Relaxed point defects in NdCdAsO (R-3m)

Each is one defect in a periodic cell, named by the atoms that it adds and removes. Nearby atoms may have rearranged, and its site needn't be the most stable one. Unless it was free, the lattice is the bulk crystal's, which may come from another functional.

One interstitial Nd atom (As14Cd14Nd15O14, charge +2, atomic moments summing to 0.6 μB), loosely relaxed in r2SCAN:
57
Lattice="8.4061 7.2799 0 -2.1015 10.9198 0 0 4.8532 10.8172" pbc="T T T"
O -0.003 4.83 0.846
O 4.192 12.076 0.849
O 6.279 15.775 0.835
O 4.182 4.86 0.864
O 2.127 8.442 0.889
O 6.307 8.483 0.864
O 0.023 12.127 0.865
Nd 0.019 2.425 1.409
Nd 2.111 6.031 1.409
Nd 0.032 9.678 1.391
Nd 4.224 9.718 1.377
Nd 2.105 13.346 1.41
Nd 6.297 13.319 1.372
Nd 4.223 17.008 1.374
As 2.099 3.637 3.435
As -0.169 7.171 3.368
As 4.171 14.738 3.356
As 6.455 18.105 3.359
As 2.126 10.934 3.479
As 6.303 10.905 3.466
As 4.192 7.328 3.569
Cd 1.806 8.385 4.217
Cd 4.235 12.409 4.225
Cd 6.591 8.365 4.278
Cd 0.008 4.808 4.446
Cd 0.004 12.143 4.422
Cd 2.064 15.766 4.451
Cd 6.284 15.759 4.498
Nd 4.205 9.68 5.395
Cd -0.011 7.273 6.344
Cd 0.018 14.523 6.289
Cd 4.241 14.516 6.338
Cd 6.297 18.136 6.367
Cd 1.814 10.996 6.515
Cd 4.172 6.951 6.564
Cd 6.6 10.975 6.57
As 4.216 12.033 7.219
As 2.104 8.454 7.322
As 4.177 19.349 7.309
As 0.166 4.908 7.421
As -0.154 12.177 7.428
As 2.13 15.544 7.434
As 6.305 15.724 7.354
Nd 4.182 9.643 9.41
Nd -0.021 9.657 9.379
Nd 2.079 13.272 9.417
Nd 6.293 13.332 9.381
Nd 4.199 16.934 9.378
Nd 0.005 16.962 9.419
Nd 6.272 20.603 9.396
O 0.001 7.252 9.943
O 2.098 10.876 9.926
O 6.279 10.919 9.901
O 4.222 14.502 9.923
O 2.111 18.205 9.938
O 6.28 18.154 9.925
O 0.023 14.504 9.952

O in place of one As atom (As13Cd14Nd14O15, charge +1), loosely relaxed in r2SCAN:
56
Lattice="8.4061 7.2799 0 -2.1015 10.9198 0 0 4.8532 10.8172" pbc="T T T"
O 0.108 12.205 0.839
O 4.044 4.787 0.874
O 0.009 4.973 0.867
O 2.214 8.447 0.879
O 6.216 8.547 0.863
O 4.214 12.133 0.882
O 6.331 15.667 0.857
Nd 2.1 6.075 1.41
Nd 4.194 9.709 1.41
Nd 6.345 13.332 1.387
Nd 2.114 13.393 1.399
Nd 0.003 2.211 1.466
Nd -0.171 9.833 1.474
Nd 4.441 17.112 1.496
O 6.323 18.213 2.218
As 1.975 3.591 3.494
As 4.309 7.211 3.498
As 0.03 7.412 3.491
As 6.32 10.885 3.469
As 2.026 10.953 3.484
As 4.23 14.638 3.465
Cd 2.219 8.509 4.427
Cd 4.186 12.151 4.412
Cd -0.056 4.942 4.456
Cd 2.03 15.677 4.461
Cd 6.252 8.533 4.562
Cd 0.009 12.16 4.577
Cd 6.314 15.683 4.569
Cd 4.176 7.213 6.396
Cd 0.102 7.294 6.393
Cd 2.154 10.882 6.375
Cd 6.306 10.991 6.376
Cd 4.147 14.529 6.393
Cd -0.051 14.601 6.41
Cd 6.311 18.188 6.624
As 0.025 12.118 7.327
As 6.31 15.731 7.308
As 4.196 19.424 7.3
As -0.017 4.877 7.396
As 2.145 8.495 7.417
As 4.197 12.124 7.388
As 2.083 15.737 7.391
Nd 2.105 6.074 9.388
Nd 0.01 9.672 9.435
Nd 6.271 13.325 9.406
Nd 2.086 13.35 9.449
Nd 4.175 16.967 9.412
Nd 6.301 20.626 9.404
Nd 4.181 9.716 9.451
O 2.076 10.943 9.931
O 4.179 14.585 9.931
O 2.181 18.224 9.92
O 6.289 18.158 9.901
O -0.022 7.247 9.983
O 6.352 10.929 9.999
O -0.048 14.563 9.983

O in place of one Nd atom (As14Cd14Nd13O15, charge -3), loosely relaxed in r2SCAN:
56
Lattice="8.4061 7.2799 0 -2.1015 10.9198 0 0 4.8532 10.8172" pbc="T T T"
O 0.686 4.473 0.814
O 3.489 11.795 0.791
O 6.323 16.41 0.796
O 4.212 4.938 0.901
O 2.123 8.526 0.895
O 6.27 8.489 0.896
O -0.021 12.145 0.909
Nd 2.181 6.076 1.443
Nd 6.32 6.156 1.447
Nd 4.147 9.71 1.446
Nd 2.003 13.384 1.436
Nd 0.019 2.39 1.454
Nd 0.031 9.781 1.45
As -0.007 7.299 3.396
As 6.275 10.913 3.419
As 4.203 14.576 3.364
As 2.09 3.646 3.593
As 4.205 7.312 3.563
As 2.072 10.949 3.576
As 6.301 18.225 3.574
Cd -0.076 4.887 4.311
Cd 4.232 12.183 4.364
Cd 6.289 15.733 4.375
Cd 2.145 15.762 4.449
Cd 2.045 8.486 4.475
Cd 6.308 8.541 4.511
Cd -0.022 12.135 4.587
Cd -0.01 7.287 6.296
Cd 6.317 10.902 6.323
Cd 4.196 14.581 6.288
Cd 4.213 7.31 6.432
Cd 2.103 10.937 6.403
Cd 0 14.576 6.396
Cd 6.296 18.206 6.461
As 4.225 12.151 7.313
As 6.298 15.751 7.334
As -0.011 4.868 7.361
As 2.072 8.494 7.405
As 2.117 15.785 7.406
As 0 12.146 7.459
As 4.206 19.422 7.482
Nd 2.082 6.088 9.404
Nd 4.169 9.756 9.415
Nd 2.11 13.354 9.403
Nd 6.275 13.36 9.403
Nd 6.312 20.795 9.447
Nd 0.023 9.626 9.511
Nd 4.14 16.913 9.491
O 6.58 18.346 9.805
O 2.186 11.038 9.945
O 6.226 10.979 9.938
O 4.216 14.478 9.938
O 0.084 14.623 9.944
O -0.042 7.14 9.956
O 1.964 18.34 9.956
O 6.247 17.065 10.559

O in place of one Nd atom (As14Cd14Nd13O15, charge -5), loosely relaxed in r2SCAN:
56
Lattice="8.4061 7.2799 0 -2.1015 10.9198 0 0 4.8532 10.8172" pbc="T T T"
O 0.613 4.554 0.814
O 3.578 11.891 0.775
O 6.336 16.41 0.832
O 4.2 4.956 0.931
O 6.281 8.395 0.943
O 2.097 8.57 0.927
O 0.005 12.139 0.941
Nd -0.062 2.44 1.386
Nd 2.174 6.12 1.438
Nd 6.318 6.13 1.43
Nd 0.037 9.804 1.446
Nd 4.242 9.774 1.375
Nd 1.994 13.414 1.411
As -0.011 7.285 3.363
As 6.3 10.955 3.418
As 4.176 14.594 3.376
As 4.185 7.354 3.538
As 2.098 10.974 3.549
As 2.1 3.682 3.578
As 6.304 18.28 3.558
Cd 6.298 15.765 4.3
Cd -0.05 4.886 4.415
Cd 4.253 12.193 4.385
Cd 2.019 8.521 4.455
Cd 6.278 8.572 4.501
Cd 2.134 15.821 4.471
Cd 0.008 12.177 4.558
Cd 0.031 7.286 6.272
Cd 4.176 14.604 6.267
Cd 4.137 7.358 6.439
Cd 6.326 10.896 6.358
Cd 2.122 10.974 6.394
Cd 0.066 14.605 6.448
Cd 6.289 18.265 6.389
As 6.32 15.771 7.193
As -0.001 4.877 7.331
As 4.251 12.186 7.297
As 2.015 8.561 7.414
As 0.005 12.144 7.431
As 2.18 15.849 7.437
As 4.171 19.406 7.445
Nd 2.129 6.097 9.422
Nd 4.147 9.804 9.43
Nd 2.088 13.378 9.426
Nd 6.297 13.543 9.456
Nd 6.285 20.722 9.476
Nd -0.304 9.661 9.608
Nd 4.581 16.904 9.596
O 6.337 18.467 9.836
O 0.096 7.021 9.935
O 6.218 10.899 9.948
O 4.108 14.359 9.919
O 2.258 11.118 9.979
O 0.086 14.625 9.95
O 1.792 18.469 9.991
O 6.325 15.738 10.508

O in place of one Cd atom (As14Cd13Nd14O15, charge +2), loosely relaxed in r2SCAN:
56
Lattice="8.4061 7.2799 0 -2.1015 10.9198 0 0 4.8532 10.8172" pbc="T T T"
O 6.275 8.504 0.848
O 0.07 12.118 0.813
O 4.142 4.825 0.881
O 2.171 8.482 0.895
O 4.186 12.119 0.897
O 6.316 15.715 0.9
O 0.061 4.83 0.958
Nd -0.011 9.692 1.42
Nd 4.245 9.721 1.446
Nd 2.119 13.336 1.41
Nd 0.012 2.362 1.458
Nd 2.106 6.078 1.466
Nd 6.345 13.335 1.459
Nd 4.238 16.996 1.461
As 6.279 18.185 3.216
As 4.265 14.572 3.439
As -0.024 7.283 3.486
As 4.241 7.272 3.474
As 6.301 10.814 3.48
As 2.043 10.962 3.489
As 2.051 3.497 3.576
Cd 2.087 15.691 4.229
Cd 2.091 8.479 4.317
Cd 4.242 12.127 4.311
Cd -0.078 4.85 4.398
Cd 6.32 15.92 4.441
Cd 6.441 8.352 4.52
Cd -0.191 11.943 4.538
Cd 4.103 7.091 6.205
Cd 2.274 10.883 6.217
Cd 4.244 14.627 6.21
Cd -0.018 14.755 6.253
Cd 0.015 7.328 6.388
Cd 6.22 10.859 6.373
As -0.765 11.091 7
As 6.434 16.23 7.179
As -0.054 4.857 7.341
As 2.223 8.517 7.35
As 4.186 12.236 7.347
As 4.401 19.273 7.258
O 6.298 19.61 7.296
As 2.146 15.674 7.377
Nd 2.12 6.047 9.379
Nd 4.203 9.721 9.436
Nd 6.308 13.338 9.417
Nd 4.213 16.983 9.431
Nd 6.265 20.666 9.443
Nd 0.055 9.62 9.522
Nd 2.156 13.356 9.462
O 0.004 14.462 9.905
O 4.225 14.57 9.936
O 2.158 18.225 9.915
O 0.005 7.24 9.959
O 6.3 10.933 9.968
O 2.079 10.951 9.956
O 6.318 18.148 9.992

O in place of one Cd atom (As14Cd13Nd14O15, charge -2), loosely relaxed in r2SCAN:
56
Lattice="8.4061 7.2799 0 -2.1015 10.9198 0 0 4.8532 10.8172" pbc="T T T"
O 4.221 4.804 0.839
O 2.094 8.473 0.829
O 6.305 8.567 0.834
O 4.206 12.141 0.823
O 6.296 15.746 0.803
O 0.047 4.84 0.858
O -0.016 12.105 0.857
Nd 0.034 2.428 1.392
Nd 2.099 6.051 1.399
Nd 0.005 9.705 1.383
Nd 4.187 9.717 1.373
Nd 2.107 13.325 1.434
Nd 6.348 13.359 1.416
Nd 4.237 16.998 1.398
As 6.286 18.213 3.336
As 4.143 7.241 3.351
As 6.294 11.003 3.385
As 2.099 3.587 3.473
As -0.044 7.333 3.458
As 2.032 10.956 3.453
As 4.273 14.598 3.459
Cd 6.267 8.511 4.116
Cd 0.034 4.888 4.444
Cd 2.097 8.507 4.421
Cd 4.159 12.151 4.43
Cd 2.116 15.719 4.43
Cd -0.166 12.037 4.618
Cd 6.315 15.958 4.615
Cd 4.459 7.298 6.225
Cd 6.38 10.703 6.245
Cd 2.108 10.907 6.449
Cd 0.06 14.492 6.445
Cd 0.033 7.275 6.452
Cd 4.335 14.511 6.451
As 4.801 19.079 6.922
As 0 4.784 7.311
As 2.29 8.398 7.273
As -0.045 12.032 7.343
As 4.331 12.004 7.294
As 2.185 15.775 7.306
As 6.375 15.879 7.331
O 4.16 19.404 8.743
Nd 2.083 13.302 9.34
Nd 4.223 17.082 9.348
Nd 6.211 20.529 9.327
Nd 4.301 9.623 9.385
Nd 0.024 9.701 9.36
Nd 6.303 13.381 9.35
Nd 0.009 16.938 9.378
O 0.047 7.267 9.914
O 2.098 10.914 9.932
O 4.195 14.509 9.916
O 0.047 14.563 9.92
O 6.311 11.017 9.952
O 2.016 18.118 9.968
O 6.408 18.129 9.966

O in place of one Cd atom (As14Cd13Nd14O15, charge -1, atomic moments summing to 0.6 μB), loosely relaxed in r2SCAN:
56
Lattice="8.4061 7.2799 0 -2.1015 10.9198 0 0 4.8532 10.8172" pbc="T T T"
O 4.225 4.819 0.838
O 2.108 8.472 0.837
O 6.301 8.569 0.843
O 4.215 12.143 0.825
O 6.3 15.759 0.818
O 0.059 4.837 0.865
O 0.002 12.11 0.858
Nd 0.04 2.423 1.399
Nd 2.103 6.054 1.404
Nd 0.009 9.711 1.402
Nd 4.199 9.727 1.387
Nd 2.115 13.333 1.433
Nd 6.356 13.363 1.43
Nd 4.236 17.001 1.41
As 6.294 18.211 3.339
As 4.159 7.245 3.391
As 6.297 11.004 3.386
As 2.098 3.605 3.47
As -0.042 7.335 3.462
As 2.053 10.951 3.454
As 4.279 14.601 3.459
Cd 6.292 8.519 4.113
Cd 0.023 4.894 4.438
Cd 2.092 8.497 4.419
Cd 4.166 12.156 4.424
Cd 2.123 15.707 4.425
Cd -0.137 12.055 4.55
Cd 6.315 15.955 4.612
Cd 4.435 7.27 6.227
Cd 6.355 10.686 6.242
Cd 2.066 10.884 6.409
Cd 0.021 14.492 6.414
Cd 4.341 14.509 6.442
Cd 0.021 7.27 6.452
As 4.827 19.054 6.917
As -0.029 4.78 7.307
As 2.284 8.397 7.281
As -0.127 12.012 7.288
As 4.283 11.996 7.281
As 2.167 15.742 7.296
As 6.375 15.889 7.332
O 4.193 19.414 8.713
Nd 4.312 9.622 9.385
Nd 0.032 9.691 9.379
Nd 2.093 13.308 9.361
Nd 6.302 13.381 9.366
Nd 0.012 16.941 9.386
Nd 4.231 17.088 9.357
Nd 6.22 20.561 9.356
O 0.042 7.264 9.919
O 2.088 10.929 9.93
O 4.178 14.5 9.922
O 0.056 14.556 9.93
O 6.314 11.017 9.957
O 2.033 18.124 9.961
O 6.417 18.141 9.975

O in place of one Cd atom (As14Cd13Nd14O15, charge -3, atomic moments summing to 0.6 μB), loosely relaxed in r2SCAN:
56
Lattice="8.4061 7.2799 0 -2.1015 10.9198 0 0 4.8532 10.8172" pbc="T T T"
O 6.33 8.827 0.731
O 0.024 4.818 0.839
O 4.026 4.866 0.769
O 2.137 8.51 0.815
O 0.063 12.13 0.776
O 6.526 15.721 0.831
O 4.247 11.99 0.866
Nd 0.041 2.444 1.328
Nd 2.063 6.076 1.338
Nd 0.067 9.737 1.341
Nd 4.247 9.694 1.338
Nd 2.264 13.391 1.283
Nd 6.248 13.372 1.341
Nd 4.255 16.618 1.291
As 6.265 18.159 3.098
As 2.123 3.569 3.41
As 4.292 7.246 3.358
As 2.05 10.973 3.443
As -0.028 7.327 3.455
As 6.319 10.896 3.469
As 4.289 14.536 3.512
Cd 2.167 8.48 4.332
Cd 0.039 4.866 4.383
Cd 6.481 8.395 4.405
Cd 4.197 12.08 4.445
Cd 2.112 15.724 4.385
Cd -0.232 12.002 4.458
Cd 6.329 16.006 4.54
Cd 4.326 7.275 6.271
Cd 6.315 10.801 6.345
Cd 2.002 10.931 6.348
Cd 0.008 14.463 6.332
Cd 0 7.291 6.372
Cd 4.336 14.501 6.435
As 4.502 19.221 7.132
As -0.24 11.996 7.187
As 2.144 15.728 7.229
As 6.345 15.961 7.242
As 0.005 4.813 7.282
As 2.215 8.467 7.274
As 4.19 12.026 7.341
Nd 2.102 6.018 9.316
Nd 4.553 9.496 9.343
Nd 0.049 9.699 9.332
Nd 2.072 13.341 9.331
Nd 6.317 13.442 9.315
Nd 4.26 17.104 9.387
Nd 6.203 20.484 9.385
O 0.084 7.278 9.84
O 4.163 14.569 9.836
O 2.054 18.042 9.806
O 1.89 11.061 9.891
O 6.375 11.113 9.877
O 0.045 14.551 9.855
O 6.459 18.074 9.889
O 4.211 19.45 10.703

As in place of one O atom (As15Cd14Nd14O13, charge -1), loosely relaxed in r2SCAN:
56
Lattice="8.4061 7.2799 0 -2.1015 10.9198 0 0 4.8532 10.8172" pbc="T T T"
O 0.632 4.53 0.796
O 3.504 11.784 0.791
O 4.264 4.89 0.864
O 2.08 8.469 0.861
O 6.296 8.482 0.85
O -0.026 12.118 0.862
O 6.343 16.015 0.949
Nd 0.031 2.392 1.402
Nd 2.232 6.05 1.411
Nd 6.326 6.15 1.436
Nd 4.137 9.671 1.4
Nd 0.061 9.768 1.439
Nd 1.98 13.355 1.401
Nd 6.329 13.718 1.88
As 6.285 11.001 3.293
As 2.067 3.63 3.514
As 4.248 7.314 3.474
As 0.084 7.355 3.487
As 2.092 10.948 3.518
As 4.134 14.631 3.467
As 6.307 18.222 3.513
Cd -0.037 4.879 4.411
Cd 6.333 8.598 4.44
Cd 4.204 12.165 4.424
Cd 2.18 8.529 4.49
Cd -0.003 12.118 4.527
Cd 2.024 15.807 4.46
Cd 6.301 15.795 4.56
Cd 6.277 10.906 6.306
Cd -0.062 14.468 6.338
Cd 0.007 7.295 6.394
Cd 4.307 7.255 6.358
Cd 2.071 10.922 6.364
Cd 4.208 14.56 6.392
Cd 6.316 18.209 6.42
As -0.033 4.841 7.289
As 2.179 8.443 7.298
As 4.198 12.115 7.294
As 2.027 15.712 7.28
As -0.002 12.09 7.439
As 6.303 15.767 7.354
As 4.237 19.43 7.359
Nd 2.057 6.042 9.353
Nd 0.308 9.537 9.389
Nd 4.265 9.714 9.377
Nd 2.073 13.286 9.373
Nd 6.269 13.355 9.373
Nd 3.834 16.791 9.388
Nd 6.318 20.815 9.417
O 0.007 7.141 9.896
O 2.266 10.962 9.901
O 6.308 10.974 9.941
O 4.155 14.416 9.898
O 0.031 14.613 9.943
O 1.93 18.278 9.898
As 6.254 18.019 10.035

As in place of one Nd atom (As15Cd14Nd13O14, charge -2), loosely relaxed in r2SCAN:
56
Lattice="8.4061 7.2799 0 -2.1015 10.9198 0 0 4.8532 10.8172" pbc="T T T"
O 0.49 4.505 0.794
O 3.681 11.857 0.831
O 6.276 15.854 0.844
O 4.189 4.915 0.887
O 6.273 8.415 0.893
O 2.142 8.536 0.88
O 0.007 12.113 0.893
As 6.96 14.027 0.953
Nd 0.029 2.35 1.435
Nd 2.077 6.083 1.429
Nd 0.077 9.666 1.417
Nd 4.179 9.69 1.437
Nd 2.047 13.339 1.441
Nd 4.157 16.975 1.453
As 6.291 10.9 3.386
As 4.197 14.557 3.446
As 0.001 7.301 3.494
As 4.176 7.268 3.526
As 2.059 10.919 3.543
As 6.3 18.143 3.484
As 2.091 3.641 3.55
Cd -0.07 4.857 4.351
Cd 6.304 8.506 4.424
Cd 4.228 12.138 4.351
Cd 2.074 8.486 4.497
Cd -0.051 12.12 4.489
Cd 2.136 15.738 4.469
Cd 6.279 15.714 4.46
Cd 6.283 10.892 6.283
Cd -0.026 7.301 6.393
Cd 4.186 7.281 6.399
Cd 2.102 10.933 6.373
Cd 0.007 14.579 6.371
Cd 4.191 14.578 6.357
Cd 6.282 18.172 6.383
As -0.028 4.842 7.327
As 4.21 12.134 7.333
As 2.074 8.506 7.433
As -0.02 12.129 7.401
As 2.099 15.783 7.438
As 6.29 15.779 7.444
As 4.194 19.403 7.391
Nd 6.297 20.677 9.306
Nd 2.059 6.063 9.402
Nd 4.188 9.72 9.403
Nd 2.087 13.341 9.392
Nd 6.277 13.31 9.408
Nd 0.045 9.749 9.465
Nd 4.127 16.967 9.495
O 2.16 10.986 9.926
O 4.239 14.491 9.943
O 0.014 14.61 9.941
O -0.05 7.122 9.952
O 6.302 10.902 9.961
O 2.03 18.297 9.954
O 6.197 18.297 10

As in place of one Nd atom (As15Cd14Nd13O14, charge -4), loosely relaxed in r2SCAN:
56
Lattice="8.4061 7.2799 0 -2.1015 10.9198 0 0 4.8532 10.8172" pbc="T T T"
As 6.325 13.592 0.323
O 0.839 4.375 0.755
O 3.376 11.722 0.769
O 6.332 16.526 0.79
O 4.218 4.968 0.897
O 2.128 8.519 0.897
O 6.274 8.491 0.898
O -0.016 12.155 0.914
Nd 0.017 2.379 1.428
Nd 2.17 6.095 1.431
Nd 6.313 6.157 1.425
Nd 4.167 9.706 1.428
Nd 0.059 9.788 1.427
Nd 2.01 13.41 1.425
As 0.002 7.309 3.369
As 6.293 10.974 3.369
As 4.178 14.598 3.376
As 2.095 3.65 3.609
As 4.208 7.328 3.556
As 2.063 10.965 3.584
As 6.298 18.235 3.575
Cd -0.058 4.911 4.346
Cd 2.048 8.499 4.448
Cd 4.23 12.19 4.359
Cd 6.292 15.726 4.367
Cd 6.307 8.604 4.473
Cd 2.139 15.786 4.468
Cd -0.029 12.145 4.602
Cd 0.036 7.342 6.258
Cd 6.319 10.911 6.304
Cd 4.183 14.597 6.273
Cd 4.242 7.337 6.425
Cd 2.082 10.961 6.409
Cd 0.012 14.57 6.423
Cd 6.277 18.208 6.419
As -0.009 4.922 7.304
As 4.227 12.164 7.286
As 6.309 15.753 7.279
As 2.104 8.523 7.405
As 2.123 15.809 7.411
As -0.042 12.128 7.5
As 4.238 19.44 7.486
Nd 2.106 6.119 9.407
Nd 4.193 9.777 9.412
Nd 2.096 13.361 9.406
Nd 6.266 13.419 9.404
Nd 6.294 20.884 9.422
Nd 0.042 9.621 9.519
Nd 4.164 16.911 9.519
O -0.013 7.099 9.929
O 2.224 11.058 9.937
O 6.215 11.052 9.914
O 4.185 14.424 9.925
O 0.118 14.679 9.925
O 1.933 18.384 9.955
O 6.301 16.634 10.404

As in place of one Nd atom (As15Cd14Nd13O14, charge -6), loosely relaxed in r2SCAN:
56
Lattice="8.4061 7.2799 0 -2.1015 10.9198 0 0 4.8532 10.8172" pbc="T T T"
As 5.006 13.831 0.298
O 2.797 11.269 0.666
O 6.45 16.898 0.737
O 0.554 4.44 0.839
O 4.138 4.899 0.921
O 2.163 8.337 0.979
O 6.246 8.468 0.952
O -0.081 12.162 0.958
Nd 2.124 5.993 1.444
Nd 0.219 9.854 1.418
Nd 2.014 13.33 1.364
Nd 4.25 16.984 1.352
Nd -0.021 2.297 1.456
Nd 4.096 9.536 1.483
As 4.577 14.258 2.676
As 6.291 10.886 3.431
As 2.23 3.625 3.549
As 4.226 7.145 3.595
As -0.025 7.365 3.566
As 2.2 10.909 3.644
As 6.275 18.125 3.622
Cd 2.583 15.501 4.246
Cd -0.019 4.873 4.288
Cd 6.061 15.605 4.351
Cd 6.28 8.516 4.528
Cd 0.001 12.079 4.487
Cd 4.309 12.319 4.465
Cd 2.101 8.417 4.578
Cd -0.03 14.631 6.259
Cd -0.184 7.371 6.444
Cd 6.275 10.842 6.39
Cd 2.135 10.934 6.392
Cd 4.309 14.731 6.374
Cd 6.264 18.095 6.387
Cd 4.22 7.214 6.461
As -0.031 12.161 7.244
As -0.045 4.85 7.314
As 4.215 12.201 7.314
As 2.054 8.496 7.409
As 2.029 15.687 7.386
As 4.234 19.356 7.497
As 6.272 15.902 7.801
Nd 1.975 6.082 9.423
Nd 4.284 9.648 9.443
Nd 6.241 13.316 9.448
Nd 1.926 13.159 9.466
Nd 3.739 16.648 9.501
Nd 0.121 9.918 9.564
Nd 6.578 20.692 9.588
O 2.309 10.851 9.914
O 6.119 11.06 9.919
O 0.222 14.753 9.924
O 1.757 18.265 9.895
O -0.081 7.035 10.004
O 4.175 14.319 9.993
O -0.121 12.04 10.289

As in place of one Nd atom (As15Cd14Nd13O14, charge -3, atomic moments summing to 0.6 μB), relaxed in r2SCAN:
56
Lattice="8.4061 7.2799 0 -2.1015 10.9198 0 0 4.8532 10.8172" pbc="T T T"
As 6.324 13.647 0.274
O 0.81 4.376 0.785
O 3.442 11.754 0.803
O 6.327 16.582 0.752
O 4.221 4.952 0.9
O 2.125 8.509 0.9
O 6.265 8.515 0.897
O -0.004 12.152 0.915
Nd 0.031 2.352 1.439
Nd 2.178 6.085 1.435
Nd 6.306 6.176 1.422
Nd 4.155 9.695 1.439
Nd 0.06 9.799 1.423
Nd 2.011 13.409 1.431
As 4.21 14.579 3.337
As -0.002 7.319 3.378
As 6.294 10.946 3.389
As 2.101 3.636 3.629
As 4.218 7.319 3.564
As 2.053 10.969 3.603
As 6.298 18.222 3.578
Cd -0.055 4.907 4.324
Cd 2.058 8.494 4.434
Cd 4.228 12.184 4.353
Cd 6.285 15.728 4.381
Cd 2.159 15.767 4.445
Cd 6.316 8.576 4.492
Cd -0.046 12.131 4.615
Cd 0.021 7.355 6.256
Cd 6.308 10.914 6.313
Cd 4.199 14.574 6.271
Cd 4.258 7.316 6.425
Cd 2.058 10.952 6.426
Cd -0.007 14.55 6.427
Cd 6.274 18.192 6.428
As -0.018 4.935 7.303
As 4.209 12.152 7.298
As 6.302 15.744 7.303
As 2.115 8.496 7.391
As 2.12 15.78 7.382
As 4.243 19.434 7.509
As -0.072 12.113 7.558
Nd 2.108 6.11 9.408
Nd 4.197 9.765 9.418
Nd 2.097 13.348 9.413
Nd 6.255 13.42 9.405
Nd 6.281 21.001 9.376
Nd 0.133 9.569 9.508
Nd 4.07 16.89 9.502
O -0.012 7.116 9.931
O 2.208 11.022 9.936
O 6.2 11.059 9.907
O 4.185 14.459 9.929
O 0.133 14.688 9.917
O 1.963 18.347 9.948
O 6.302 16.808 10.344

As in place of one Cd atom (As15Cd13Nd14O14, charge +1), loosely relaxed in r2SCAN:
56
Lattice="8.4061 7.2799 0 -2.1015 10.9198 0 0 4.8532 10.8172" pbc="T T T"
O 0.033 12.154 0.84
O 4.183 4.846 0.878
O 0.018 4.861 0.884
O 2.121 8.491 0.878
O 6.266 8.502 0.856
O 4.192 12.123 0.883
O 6.307 15.739 0.874
Nd 0.015 2.418 1.423
Nd 2.116 6.074 1.449
Nd 0.007 9.723 1.423
Nd 4.209 9.71 1.444
Nd 2.112 13.355 1.43
Nd 4.213 16.991 1.439
Nd 6.323 13.344 1.451
As 6.302 18.207 3.26
As 2.082 3.644 3.473
As 0.007 7.299 3.469
As 4.215 7.274 3.479
As 2.091 10.936 3.473
As 6.296 10.917 3.462
As 4.207 14.571 3.466
Cd -0.027 4.869 4.437
Cd 2.12 8.497 4.434
Cd 6.362 8.462 4.364
Cd -0.065 12.106 4.358
Cd 4.199 12.138 4.437
Cd 2.089 15.748 4.437
Cd 6.31 15.839 4.364
Cd 4.242 7.224 6.34
Cd 0.031 7.32 6.346
Cd 2.066 10.917 6.336
Cd 6.303 10.89 6.341
Cd -0.058 14.556 6.343
Cd 4.23 14.582 6.339
As 6.321 18.222 6.492
As 4.192 12.124 7.337
As -0.043 4.878 7.352
As 2.162 8.489 7.359
As -0.104 12.077 7.39
As 2.082 15.708 7.361
As 6.322 15.883 7.351
As 4.306 19.337 7.366
Nd 2.095 6.063 9.378
Nd 0 9.688 9.431
Nd 4.177 9.705 9.425
Nd 2.104 13.34 9.425
Nd 6.282 13.32 9.414
Nd 4.178 16.963 9.426
Nd 6.291 20.625 9.433
O -0.02 7.271 9.949
O -0.01 14.548 9.948
O 2.118 18.208 9.945
O 2.105 10.92 9.96
O 6.292 10.917 9.96
O 4.187 14.556 9.951
O 6.302 18.18 9.981

Nd in place of one O atom (As14Cd14Nd15O13, charge +1, atomic moments summing to 1.9 μB), relaxed in r2SCAN:
56
Lattice="8.4061 7.2799 0 -2.1015 10.9198 0 0 4.8532 10.8172" pbc="T T T"
O 2.9 11.366 0.802
O 0.207 4.911 0.876
O 4.277 4.886 0.907
O 2.1 8.335 0.905
O 6.327 8.488 0.885
O -0.101 12.221 0.898
O 6.522 15.992 0.899
Nd -0.043 2.472 1.423
Nd 0.245 9.867 1.429
Nd 4.253 16.989 1.44
Nd 2.244 6.041 1.483
Nd 4.135 9.527 1.473
Nd 1.948 13.36 1.465
Nd 6.724 13.64 1.511
As 6.253 11.073 3.257
As 4.28 14.499 3.302
As 6.342 18.213 3.355
As 2.062 3.672 3.54
As 4.311 7.235 3.527
As 0.154 7.405 3.508
As 2.104 10.954 3.663
Cd 6.355 8.667 4.272
Cd 6.317 15.727 4.345
Cd -0.069 4.939 4.405
Cd -0.009 12.163 4.435
Cd 2.185 15.668 4.397
Cd 2.286 8.515 4.531
Cd 4.219 12.163 4.491
Cd 6.275 18.192 5.96
Cd 0.092 7.428 6.33
Cd 6.281 10.974 6.303
Cd 4.261 14.534 6.345
Cd 4.327 7.149 6.366
Cd 1.996 10.952 6.42
Cd -0.141 14.483 6.377
As -0.056 4.989 7.244
As 2.037 15.612 7.235
As 4.251 19.46 7.245
As 2.274 8.469 7.336
As 4.178 12.12 7.332
As 6.33 15.813 7.312
As -0.177 12.057 7.545
Nd 6.004 18.098 8.922
Nd 2.034 6.127 9.39
Nd 0.47 9.543 9.4
Nd 4.352 9.683 9.422
Nd 2.081 13.195 9.404
Nd 6.258 13.397 9.415
Nd 6.416 21.206 9.454
Nd 3.53 16.562 9.561
O 0.024 7.279 9.934
O 0.216 14.722 9.943
O 2.308 10.856 9.96
O 6.319 11.039 9.964
O 4.124 14.294 9.96
O 1.893 18.279 9.95
